Relaxed structures: Y3O4Cl

One point defect at a time was put into Y3O4Cl: O vacancy (site 1 of 3); Cl vacancy. The perfect cell has 32 atoms. Its lattice was held, and the atoms relaxed.

Y3O4Cl (Cmcm), relaxed in r2SCAN:
{"group": "Cmcm", "cell": {"a": 4.023, "b": 11.622, "c": 11.6}, "sites": [["Cl", "4a", 0, 0, 0], ["O", "4c", 0, 0.1979, 0.75], ["O", "4c", 0, 0.4389, 0.75], ["O", "8f", 0, 0.267, 0.0886], ["Y", "4c", 0, 0.3763, 0.25], ["Y", "8f", 0, 0.3204, 0.6012]]}

Y3O4Cl (Cmcm), relaxed in r2SCAN+rVV10:
{"group": "Cmcm", "cell": {"a": 4.01, "b": 11.6, "c": 11.572}, "sites": [["Cl", "4a", 0, 0, 0], ["O", "4c", 0, 0.1985, 0.75], ["O", "4c", 0, 0.4393, 0.75], ["O", "8f", 0, 0.2668, 0.0885], ["Y", "4c", 0, 0.376, 0.25], ["Y", "8f", 0, 0.3211, 0.601]]}

A neutral O vacancy (site 1 of 3) in Y3O4Cl (Cmcm), 32-atom cell, relaxed in r2SCAN:
31
Lattice="2.0117 5.811 0 -8.0468 0 0 4.0234 0 11.6004" pbc="T T T"
O -4.03 3.109 1.019
O 0.007 3.098 1.02
Y -6.037 2.09 1.114
Y -2.009 2.066 1.172
O -2.001 0.685 2.9
O 2.017 3.407 2.9
O -2.016 3.496 2.9
Y -4.031 4.32 2.9
Y 0.01 4.348 2.9
Y -2.009 2.066 4.629
Y 2.01 2.09 4.686
O -4.03 3.109 4.781
O 0.007 3.098 4.78
Cl -3.981 0.032 5.886
Cl -0.051 0.018 5.882
O -2.011 2.727 6.821
O 2.012 2.711 6.839
Y -4.018 3.737 6.981
Y -0.005 3.744 6.981
Y -2.011 1.444 8.681
Y 2.012 1.444 8.72
O -4.023 2.314 8.701
O 0 2.314 8.7
O -0.001 5.111 8.711
O 4.022 5.111 8.689
Y 0.005 3.737 10.42
Y 4.019 3.744 10.419
O -2.012 2.711 10.562
O 2.012 2.727 10.58
Cl 0.043 0.032 11.515
Cl 3.973 0.018 11.518

A neutral O vacancy (site 1 of 3) in Y3O4Cl (Cmcm), 32-atom cell, relaxed in PBEsol:
31
Lattice="1.9973 5.7711 0 -7.9893 0 0 3.9946 0 11.5279" pbc="T T T"
O -4.003 3.081 1.013
O 0.008 3.071 1.013
Y -5.994 2.064 1.098
Y -1.995 2.04 1.163
O -1.986 0.669 2.882
O 2.003 3.358 2.882
O -2.002 3.458 2.882
Y -4.004 4.275 2.882
Y 0.012 4.306 2.882
Y -1.995 2.04 4.601
Y 1.995 2.064 4.666
O -4.002 3.081 4.751
O 0.008 3.071 4.751
Cl -3.951 0.033 5.848
Cl -0.053 0.019 5.846
O -1.997 2.715 6.777
O 1.997 2.697 6.797
Y -3.989 3.723 6.934
Y -0.005 3.731 6.936
Y -1.997 1.445 8.624
O -3.994 2.314 8.646
O 0.001 2.314 8.646
O 3.993 5.086 8.634
Y 1.998 1.445 8.668
O -0.002 5.086 8.658
Y 0.005 3.723 10.357
Y 3.99 3.731 10.356
O -1.997 2.697 10.495
O 1.998 2.715 10.515
Cl 0.044 0.033 11.444
Cl 3.941 0.019 11.446

A neutral O vacancy (site 1 of 3) in Y3O4Cl (Cmcm), 32-atom cell, relaxed in r2SCAN+rVV10:
31
Lattice="2.005 5.8 0 -8.0202 0 0 4.0101 0 11.5723" pbc="T T T"
O -4.017 3.101 1.017
O 0.007 3.089 1.017
Y -6.017 2.075 1.11
Y -2.003 2.057 1.166
O -1.994 0.68 2.893
O 2.011 3.392 2.893
O -2.01 3.486 2.893
Y -4.019 4.312 2.893
Y 0.011 4.337 2.893
Y -2.003 2.057 4.62
Y 2.003 2.075 4.677
O -4.017 3.101 4.769
O 0.007 3.089 4.769
Cl -3.968 0.033 5.876
Cl -0.048 0.02 5.874
O -2.005 2.724 6.803
O 2.005 2.707 6.821
Y -4.006 3.736 6.961
Y -0.004 3.743 6.962
Y -2.005 1.443 8.66
Y 2.005 1.443 8.699
O -4.01 2.315 8.679
O 0 2.315 8.679
O -0.001 5.104 8.69
O 4.009 5.104 8.669
Y 0.004 3.736 10.397
Y 4.006 3.743 10.396
O -2.005 2.707 10.537
O 2.005 2.724 10.555
Cl 0.042 0.033 11.482
Cl 3.962 0.02 11.484

A neutral O vacancy (site 1 of 3) in Y3O4Cl (Cmcm), 32-atom cell, relaxed in HSE06:
31
Lattice="2.0125 5.797 0 -8.05 0 0 4.025 0 11.5807" pbc="T T T"
O -4.031 3.103 1.019
O 0.007 3.095 1.018
Y -6.04 2.101 1.114
Y -2.009 2.069 1.173
O -2.004 0.689 2.895
O 2.018 3.415 2.895
O -2.017 3.493 2.895
Y -4.03 4.313 2.895
Y 0.007 4.344 2.895
Y -2.009 2.069 4.617
Y 2.01 2.101 4.676
O -4.031 3.103 4.772
O 0.007 3.095 4.772
Cl -3.977 0.028 5.872
Cl -0.056 0.014 5.866
O -2.012 2.717 6.811
O 2.012 2.702 6.827
Y -4.018 3.717 6.972
Y -0.006 3.727 6.973
Y -2.012 1.436 8.667
Y 2.013 1.436 8.704
O -4.024 2.3 8.686
O 0.001 2.3 8.685
O -0.001 5.093 8.698
O 4.024 5.093 8.673
Y 0.007 3.717 10.399
Y 4.019 3.727 10.398
O -2.013 2.702 10.544
O 2.013 2.717 10.56
Cl 0.048 0.028 11.499
Cl 3.969 0.014 11.505

A neutral Cl vacancy in Y3O4Cl (Cmcm), 32-atom cell, spin-polarized, relaxed in r2SCAN:
{"group": "P-1", "cell": {"a": 6.149, "b": 8.047, "c": 12.278, "alpha": 70.87, "beta": 83.85, "gamma": 70.9}, "sites": [["Cl", "1c", 0, 0.5, 0], ["Cl", "2i", 0.0003, 0.7515, 0.4994], ["O", "2i", 0.1204, 0.5931, 0.2506], ["O", "2i", 0.1233, 0.0955, 0.2499], ["O", "2i", 0.3948, 0.026, 0.7503], ["O", "2i", 0.3968, 0.526, 0.7501], ["O", "2i", 0.4637, 0.6778, 0.9117], ["O", "2i", 0.4655, 0.3393, 0.5888], ["O", "2i", 0.4662, 0.8391, 0.5885], ["O", "2i", 0.4755, 0.1758, 0.9117], ["Y", "2i", 0.246, 0.8132, 0.7499], ["Y", "2i", 0.2491, 0.3126, 0.751], ["Y", "2i", 0.3569, 0.6076, 0.1016], ["Y", "2i", 0.3588, 0.4607, 0.399], ["Y", "2i", 0.3599, 0.9607, 0.3987], ["Y", "2i", 0.3604, 0.1116, 0.101]]}

A neutral Cl vacancy in Y3O4Cl (Cmcm), 32-atom cell, spin-polarized, relaxed in PBEsol:
{"group": "P-1", "cell": {"a": 6.107, "b": 7.989, "c": 12.2, "alpha": 70.89, "beta": 83.85, "gamma": 70.91}, "sites": [["Cl", "1c", 0, 0.5, 0], ["Cl", "2i", 0.0004, 0.2516, 0.5006], ["O", "2i", 0.1191, 0.8441, 0.7493], ["O", "2i", 0.1225, 0.3455, 0.7502], ["O", "2i", 0.3966, 0.7757, 0.2498], ["O", "2i", 0.399, 0.2756, 0.25], ["O", "2i", 0.4634, 0.5895, 0.0883], ["O", "2i", 0.4658, 0.9281, 0.4112], ["O", "2i", 0.4668, 0.4274, 0.4115], ["O", "2i", 0.4769, 0.0873, 0.0882], ["Y", "2i", 0.247, 0.5627, 0.2503], ["Y", "2i", 0.2507, 0.0634, 0.2488], ["Y", "2i", 0.3556, 0.7091, 0.8984], ["Y", "2i", 0.3573, 0.8602, 0.6008], ["Y", "2i", 0.3585, 0.3598, 0.6011], ["Y", "2i", 0.3595, 0.2133, 0.8991]]}

A neutral Cl vacancy in Y3O4Cl (Cmcm), 32-atom cell, spin-polarized, relaxed in r2SCAN+rVV10:
{"group": "P-1", "cell": {"a": 6.137, "b": 8.02, "c": 12.247, "alpha": 70.89, "beta": 83.86, "gamma": 70.93}, "sites": [["Cl", "1c", 0, 0.5, 0], ["Cl", "2i", 0.0002, 0.7516, 0.4993], ["O", "2i", 0.1195, 0.5931, 0.2507], ["O", "2i", 0.1225, 0.096, 0.2499], ["O", "2i", 0.3961, 0.0256, 0.7502], ["O", "2i", 0.3981, 0.5257, 0.7501], ["O", "2i", 0.4642, 0.6776, 0.9118], ["O", "2i", 0.4661, 0.3392, 0.5887], ["O", "2i", 0.4667, 0.839, 0.5884], ["O", "2i", 0.4762, 0.1756, 0.9118], ["Y", "2i", 0.2467, 0.8131, 0.7498], ["Y", "2i", 0.25, 0.3124, 0.751], ["Y", "2i", 0.3554, 0.6081, 0.1014], ["Y", "2i", 0.3573, 0.4609, 0.3992], ["Y", "2i", 0.3585, 0.961, 0.399], ["Y", "2i", 0.359, 0.1122, 0.1008]]}
